Relaxed point defects in BiCuTe2 (P3m1)

Each is one defect in a periodic cell, named by the atoms that it adds and removes. Nearby atoms may have rearranged, and its site needn't be the most stable one. Unless it was free, the lattice is the bulk crystal's, which may come from another functional.

Te in place of one Cu atom (Bi12Cu11Te25, charge +2, atomic moments summing to 0.7 μB), relaxed in r2SCAN+rVV10:
48
Lattice="8.7266 0 -7.0617 -4.3633 7.5574 -7.0617 4.3633 7.5574 7.0617" pbc="T T T"
Te 4.17 5.088 -8.891
Te 2.162 8.8 -8.827
Te 6.471 8.622 -8.385
Bi 6.351 3.839 -7.277
Bi -0.077 7.497 -7.174
Bi 6.587 11.312 -6.956
Bi 4.059 7.425 -6.935
Te 0.361 10.242 -5.276
Te 8.474 2.674 -5.238
Te 4.398 2.566 -5.089
Te -2.2 6.224 -5.121
Te 6.552 6.343 -5.018
Te 4.393 10.129 -5.022
Te 8.812 10.058 -4.979
Te 6.563 13.924 -5.041
Te 2.096 6.245 -4.948
Cu 4.342 5.075 -4.451
Cu -0.118 4.956 -4.361
Cu 8.7 5.1 -4.396
Cu 2.276 8.75 -4.359
Cu 6.549 8.855 -4.42
Cu 4.39 12.631 -4.382
Cu 8.69 12.581 -4.404
Cu 6.479 1.281 -4.311
Te -2.11 9.531 -4
Te 4.42 5.008 -1.873
Te 2.165 1.186 -1.837
Te -0.048 5.017 -1.801
Te 8.95 5.065 -1.847
Te 2.156 8.75 -1.788
Te 6.51 8.772 -1.822
Te 10.896 8.825 -1.83
Te 4.281 12.551 -1.802
Te -0.003 12.494 -1.745
Bi 2.211 3.746 -0.262
Bi 6.75 3.886 -0.245
Bi 4.353 7.487 -0.123
Bi 8.731 7.581 -0.104
Bi 6.399 11.245 -0.11
Bi 2.141 11.268 -0.014
Bi 0.166 7.411 0.066
Te 2.283 6.225 2.05
Te 6.622 6.347 1.982
Te 4.406 10.037 2.026
Cu 6.609 8.845 2.644
Cu 2.248 8.721 2.661
Cu 4.504 5.07 2.75
Bi 4.298 7.5 6.933

Te in place of one Bi atom (Bi11Cu12Te25, charge +1), loosely relaxed in r2SCAN+rVV10:
48
Lattice="8.7266 0 -7.0617 -4.3633 7.5574 -7.0617 4.3633 7.5574 7.0617" pbc="T T T"
Te 6.522 8.799 -8.861
Te 4.367 5.013 -8.839
Te 2.155 8.789 -8.841
Bi 6.516 3.752 -7.112
Bi -0.058 7.491 -7.139
Bi 4.299 7.508 -7.146
Bi 6.446 11.277 -7.128
Te 8.777 2.523 -5.071
Te 6.614 6.335 -5.052
Te -2.179 6.352 -5.078
Te 6.631 13.912 -5.082
Te 4.399 2.55 -5.026
Te 2.232 6.345 -5.032
Te 0.047 10.138 -5.012
Te 4.425 10.106 -5.042
Te 8.819 10.109 -5.016
Cu 6.555 1.283 -4.355
Cu 8.753 5.033 -4.364
Cu -0.009 5.094 -4.385
Cu 4.407 5.063 -4.376
Cu -2.143 8.834 -4.379
Cu 2.188 8.847 -4.361
Cu 6.595 8.851 -4.387
Cu 4.408 12.611 -4.388
Cu 8.731 12.607 -4.347
Te 2.134 1.221 -1.778
Te -0.029 5.019 -1.8
Te 4.347 5.017 -1.792
Te 8.696 4.991 -1.781
Te 2.171 8.806 -1.784
Te 6.54 8.792 -1.8
Te 10.927 8.774 -1.798
Te -0.019 12.577 -1.777
Te 4.375 12.586 -1.805
Te 12.987 7.467 -0.153
Bi 2.127 3.742 -0.081
Bi 6.465 3.732 -0.086
Bi -0.049 7.528 -0.09
Bi 4.311 7.509 -0.097
Bi 8.661 7.507 -0.074
Bi 2.156 11.28 -0.058
Bi 6.525 11.295 -0.09
Te 2.225 6.329 1.993
Te 6.606 6.332 2.02
Te 4.42 10.139 2.002
Cu 4.369 5.071 2.711
Cu 2.239 8.83 2.684
Cu 6.554 8.832 2.711

Cu in place of one Te atom (Bi12Cu13Te23, charge +1), relaxed in r2SCAN+rVV10:
48
Lattice="8.7266 0 -7.0617 -4.3633 7.5574 -7.0617 4.3633 7.5574 7.0617" pbc="T T T"
Te 4.33 5.024 -8.886
Te 2.13 8.78 -8.864
Cu 6.596 8.828 -8.93
Bi 4.444 7.635 -7.344
Bi 8.523 7.608 -7.323
Bi 6.538 11.102 -7.272
Bi 6.444 3.8 -7.182
Bi -0.052 7.57 -7.076
Te 4.404 2.544 -5.06
Te 6.575 6.337 -5.081
Te 2.368 6.418 -5.134
Te 4.394 10.092 -5.051
Te 8.76 10.074 -5.053
Te 6.58 13.819 -5.076
Te 8.76 2.498 -4.886
Te -2.068 6.347 -4.892
Te -0.018 10.116 -4.941
Cu 6.523 1.211 -4.384
Cu 8.695 5.033 -4.388
Cu 0.164 5.101 -4.379
Cu -2.159 8.829 -4.353
Cu 8.804 12.586 -4.404
Cu 4.424 5.041 -4.343
Cu 6.549 8.829 -4.347
Cu 2.182 8.894 -4.349
Cu 4.362 12.602 -4.344
Te 8.722 4.949 -1.801
Te 0.014 5.04 -1.803
Te 4.321 5.003 -1.761
Te 2.137 8.796 -1.783
Te 6.517 8.769 -1.774
Te 10.913 8.774 -1.777
Te -0.046 12.57 -1.788
Te 4.33 12.599 -1.762
Te 2.153 1.243 -1.748
Bi 6.556 3.76 -0.086
Bi 8.718 7.498 -0.072
Bi 2.119 11.273 -0.093
Bi 6.469 11.298 -0.093
Bi 2.133 3.766 -0.015
Bi 4.315 7.5 -0.049
Bi 13.053 7.541 0.004
Te 2.165 6.345 1.99
Te 6.564 6.324 2.014
Te 4.426 10.146 2.04
Cu 4.33 5.11 2.684
Cu 2.22 8.842 2.704
Cu 6.554 8.831 2.718

Cu in place of one Te atom (Bi12Cu13Te23, charge -1), loosely relaxed in r2SCAN+rVV10:
48
Lattice="8.7266 0 -7.0617 -4.3633 7.5574 -7.0617 4.3633 7.5574 7.0617" pbc="T T T"
Cu 6.652 8.877 -9.047
Te 4.338 4.973 -8.878
Te 2.114 8.8 -8.874
Bi 4.642 7.716 -7.768
Bi 8.517 7.827 -7.359
Bi 6.707 10.979 -7.3
Bi 6.505 3.807 -7.089
Bi 2.242 11.302 -7.122
Bi 0.038 7.559 -7.044
Bi 8.704 15.056 -7.029
Te 2.238 6.339 -5.071
Te 6.55 6.381 -5.123
Te 4.386 10.046 -5.099
Te 4.363 2.534 -5.047
Te 8.683 2.581 -4.991
Te -2.119 6.311 -4.958
Te 8.756 10.064 -5.024
Te 6.56 13.815 -5.042
Te -0.094 10.083 -4.866
Cu 6.511 1.197 -4.394
Cu 4.426 5.058 -4.385
Cu -2.278 8.805 -4.419
Cu 2.167 8.883 -4.396
Cu 4.356 12.506 -4.359
Cu 8.775 12.59 -4.392
Cu 0.121 5.076 -4.31
Cu 8.63 5.109 -4.32
Cu 6.549 8.844 -4.31
Te 8.763 4.913 -1.755
Te 4.347 5.008 -1.778
Te 2.206 8.802 -1.804
Te -0.012 12.577 -1.757
Te 4.339 12.599 -1.764
Te 2.14 1.223 -1.727
Te -0.07 5.092 -1.738
Te 6.517 8.774 -1.739
Te 10.906 8.774 -1.731
Bi 2.106 3.804 -0.06
Bi 8.744 7.473 -0.055
Bi 2.198 11.303 -0.073
Bi 4.313 7.51 -0.02
Bi 6.518 11.364 -0.026
Te 2.152 6.321 2.032
Te 6.571 6.298 2.036
Te 4.375 10.115 2.058
Cu 4.319 5.104 2.708
Cu 2.209 8.811 2.747
Cu 6.532 8.824 2.745

Cu in place of one Te atom (Bi12Cu13Te23, charge -3), loosely relaxed in r2SCAN+rVV10:
48
Lattice="8.7266 0 -7.0617 -4.3633 7.5574 -7.0617 4.3633 7.5574 7.0617" pbc="T T T"
Te 4.283 5.167 -8.754
Te 2.25 8.683 -8.718
Bi 5.839 8.391 -8.639
Bi 8.343 7.547 -7.203
Bi 6.355 10.962 -7.159
Bi 2.123 11.169 -7.162
Bi 6.351 3.797 -7.135
Bi 0.03 7.506 -7.098
Bi 8.585 14.994 -7.075
Te 4.331 2.525 -5.01
Te 8.701 2.478 -5.047
Te -2.212 6.292 -5.009
Te 2.162 6.284 -5.042
Te 6.552 6.274 -4.998
Te 8.715 10.04 -4.997
Te -0.052 10.094 -5.02
Te 4.322 10.116 -4.971
Te 6.543 13.875 -4.987
Cu 4.349 5.048 -4.353
Cu 2.142 8.785 -4.41
Cu 8.634 4.99 -4.321
Cu 0.012 5.056 -4.349
Cu 6.456 8.78 -4.334
Cu 4.319 12.59 -4.313
Cu 6.448 1.232 -4.191
Cu 8.68 12.519 -4.237
Cu -2.218 8.833 -4.12
Cu -0.581 9.642 -2.363
Te -0.124 4.973 -1.768
Te 4.278 4.985 -1.756
Te 2.029 8.793 -1.802
Te -0.083 12.416 -1.777
Te 2.1 1.181 -1.718
Te 8.677 4.931 -1.739
Te 6.457 8.758 -1.736
Te 10.838 8.75 -1.748
Te 4.306 12.579 -1.739
Bi 2.001 3.73 -0.051
Bi 6.564 11.378 -0.077
Bi 4.215 7.477 -0.007
Bi 8.648 7.468 -0.029
Bi 2.099 11.297 0.019
Te 6.537 6.339 2.022
Te 4.341 10.087 2.025
Te 2.149 6.278 2.059
Cu 4.327 5.099 2.687
Cu 2.174 8.801 2.725
Cu 6.485 8.823 2.768

Cu in place of one Te atom (Bi12Cu13Te23, charge -2, atomic moments summing to 0.8 μB), relaxed in r2SCAN+rVV10:
48
Lattice="8.7266 0 -7.0617 -4.3633 7.5574 -7.0617 4.3633 7.5574 7.0617" pbc="T T T"
Te 4.283 5.176 -8.753
Bi 5.851 8.397 -8.662
Te 2.272 8.661 -8.733
Bi 8.402 7.568 -7.226
Bi 2.158 11.178 -7.156
Bi 6.365 3.806 -7.134
Bi 0.023 7.513 -7.102
Bi 6.391 10.974 -7.129
Bi 8.586 15.018 -7.053
Te 4.32 2.516 -5.01
Te 8.689 2.467 -5.02
Te -2.215 6.289 -4.992
Te 2.154 6.271 -5.033
Te 6.543 6.276 -5.013
Te 8.713 10.04 -4.984
Te -0.049 10.092 -5.022
Te 4.316 10.108 -4.958
Te 6.524 13.858 -4.982
Cu 4.35 5.046 -4.364
Cu 0.006 5.05 -4.352
Cu 2.15 8.771 -4.407
Cu 6.47 8.778 -4.356
Cu 8.628 4.989 -4.328
Cu 4.296 12.585 -4.304
Cu 6.44 1.222 -4.202
Cu 8.686 12.528 -4.238
Cu -2.229 8.834 -4.142
Cu -0.591 9.68 -2.41
Te -0.123 4.981 -1.777
Te 4.281 4.972 -1.762
Te 6.457 8.75 -1.752
Te 2.025 8.822 -1.806
Te -0.093 12.433 -1.755
Te 2.092 1.181 -1.723
Te 8.692 4.924 -1.743
Te 10.836 8.75 -1.746
Te 4.295 12.572 -1.737
Bi 6.56 11.361 -0.083
Bi 2.02 3.731 -0.042
Bi 4.248 7.47 -0.021
Bi 8.658 7.456 -0.022
Bi 2.11 11.325 0.031
Te 6.502 6.326 2.037
Te 4.328 10.078 2.04
Te 2.128 6.277 2.057
Cu 4.283 5.098 2.725
Cu 2.172 8.791 2.723
Cu 6.48 8.819 2.764

Cu in place of one Bi atom (Bi11Cu13Te24, charge -2), loosely relaxed in r2SCAN+rVV10:
48
Lattice="8.7266 0 -7.0617 -4.3633 7.5574 -7.0617 4.3633 7.5574 7.0617" pbc="T T T"
Te 4.372 5.018 -8.863
Te 2.143 8.775 -8.872
Te 6.533 8.825 -8.837
Bi 6.543 3.673 -7.13
Bi -0.137 7.507 -7.148
Bi 4.326 7.539 -7.14
Bi 6.556 11.403 -7.131
Te 8.777 2.553 -5.06
Te -2.127 6.338 -5.064
Te 2.235 6.325 -5.054
Te 0.045 10.087 -5.073
Te 8.753 10.121 -5.059
Te 6.629 13.923 -5.112
Te 4.4 2.554 -5.042
Te 6.586 6.341 -5.041
Te 4.391 10.136 -5.049
Cu 6.58 1.3 -4.398
Cu 8.736 5.018 -4.368
Cu -0.016 5.083 -4.371
Cu 4.384 5.056 -4.354
Cu -2.175 8.829 -4.357
Cu 2.206 8.832 -4.36
Cu 6.539 8.842 -4.362
Cu 8.759 12.637 -4.396
Cu 4.491 12.682 -4.373
Te 0 5.003 -1.779
Te 4.314 4.996 -1.774
Te 8.721 5.05 -1.783
Te 2.172 8.81 -1.774
Te 6.55 8.781 -1.777
Te 10.915 8.778 -1.773
Te -0.023 12.612 -1.783
Te 4.335 12.555 -1.791
Te 2.058 1.17 -1.743
Bi 2.079 3.656 -0.058
Bi 6.503 3.742 -0.086
Bi -0.039 7.538 -0.07
Bi 4.333 7.522 -0.053
Bi 8.775 7.52 -0.056
Bi 6.508 11.293 -0.083
Bi 2.098 11.389 -0.078
Te 2.224 6.332 2.011
Te 6.595 6.32 2.019
Te 4.407 10.114 2.013
Cu 4.385 5.035 2.702
Cu 2.179 8.834 2.716
Cu 6.554 8.835 2.748
Cu 4.277 7.5 5.743

Bi in place of one Te atom (Bi13Cu12Te23, charge -1), loosely relaxed in r2SCAN+rVV10:
48
Lattice="8.7266 0 -7.0617 -4.3633 7.5574 -7.0617 4.3633 7.5574 7.0617" pbc="T T T"
Bi 6.521 8.795 -9.083
Te 4.336 5.019 -8.833
Te 2.162 8.806 -8.833
Bi 4.455 7.605 -7.25
Bi 8.561 7.569 -7.233
Bi 6.488 11.164 -7.22
Bi 6.486 3.751 -7.113
Bi -0.007 7.509 -7.104
Bi 8.657 15.04 -7.106
Te 4.4 2.558 -5.027
Te 8.752 2.577 -5.048
Te -2.129 6.287 -5.045
Te 2.213 6.323 -5.021
Te 6.58 6.331 -5.041
Te 0.101 10.148 -5.036
Te 4.415 10.117 -5.031
Te 8.77 10.109 -5.032
Te 6.595 13.908 -5.015
Cu -2.12 8.841 -4.743
Cu 0.062 5.054 -4.365
Cu 4.377 5.057 -4.357
Cu 8.736 5.075 -4.364
Cu 2.223 8.828 -4.365
Cu 6.561 8.829 -4.353
Cu 4.386 12.613 -4.358
Cu 6.555 1.272 -4.348
Cu 8.732 12.61 -4.348
Te -0.034 4.999 -1.78
Te 4.338 5.025 -1.771
Te 8.727 5.026 -1.785
Te 2.163 8.77 -1.783
Te 6.531 8.799 -1.765
Te 10.892 8.794 -1.766
Te -0.017 12.564 -1.764
Te 4.356 12.575 -1.778
Te 2.165 1.237 -1.748
Bi 2.12 3.77 -0.066
Bi 6.509 3.754 -0.07
Bi 8.681 7.51 -0.052
Bi 2.127 11.278 -0.064
Bi 4.294 7.518 -0.035
Bi 6.51 11.325 -0.044
Te 2.234 6.328 2.041
Te 6.595 6.332 2.04
Te 4.404 10.097 2.036
Cu 4.362 5.094 2.723
Cu 2.19 8.829 2.71
Cu 6.557 8.832 2.734

Bi in place of one Cu atom (Bi13Cu11Te24, charge +2), relaxed in r2SCAN+rVV10:
48
Lattice="8.7266 0 -7.0617 -4.3633 7.5574 -7.0617 4.3633 7.5574 7.0617" pbc="T T T"
Te 4.203 5.1 -8.859
Te 2.209 8.815 -8.817
Te 6.486 8.768 -8.338
Bi -0.016 7.489 -7.256
Bi 6.328 3.837 -7.22
Bi 8.789 7.404 -6.952
Bi 4.155 7.467 -6.914
Bi 6.567 11.437 -6.919
Te 0.312 10.244 -5.252
Te 8.532 2.676 -5.226
Te -2.161 6.099 -5.182
Te 4.37 2.593 -5.055
Te 2.092 6.265 -4.973
Te 6.576 6.32 -4.972
Te 4.404 10.14 -4.992
Te 8.808 10.103 -4.995
Te 6.601 13.982 -5.003
Cu 4.32 5.102 -4.411
Cu 8.769 5.089 -4.38
Cu 2.26 8.782 -4.381
Cu 6.582 8.859 -4.434
Cu 8.696 12.6 -4.368
Cu 4.421 12.676 -4.417
Cu 6.484 1.372 -4.307
Cu -0.053 4.925 -4.309
Bi -2.112 8.903 -4.191
Te 2.154 1.209 -1.846
Te -0.067 5.024 -1.768
Te 4.422 5.004 -1.842
Te 8.912 5.097 -1.82
Te 2.132 8.667 -1.809
Te 6.524 8.793 -1.827
Te 10.861 8.856 -1.837
Te -0.025 12.504 -1.781
Te 4.292 12.543 -1.839
Bi 2.189 3.764 -0.227
Bi 6.747 3.878 -0.185
Bi 2.115 11.131 -0.152
Bi 4.365 7.471 -0.101
Bi 8.699 7.614 -0.085
Bi 6.402 11.27 -0.097
Te 2.287 6.263 2.045
Te 6.614 6.361 1.994
Te 4.381 10.048 2.003
Cu 2.22 8.759 2.641
Cu 6.566 8.869 2.636
Cu 4.477 5.092 2.725
Bi 4.259 7.517 6.886
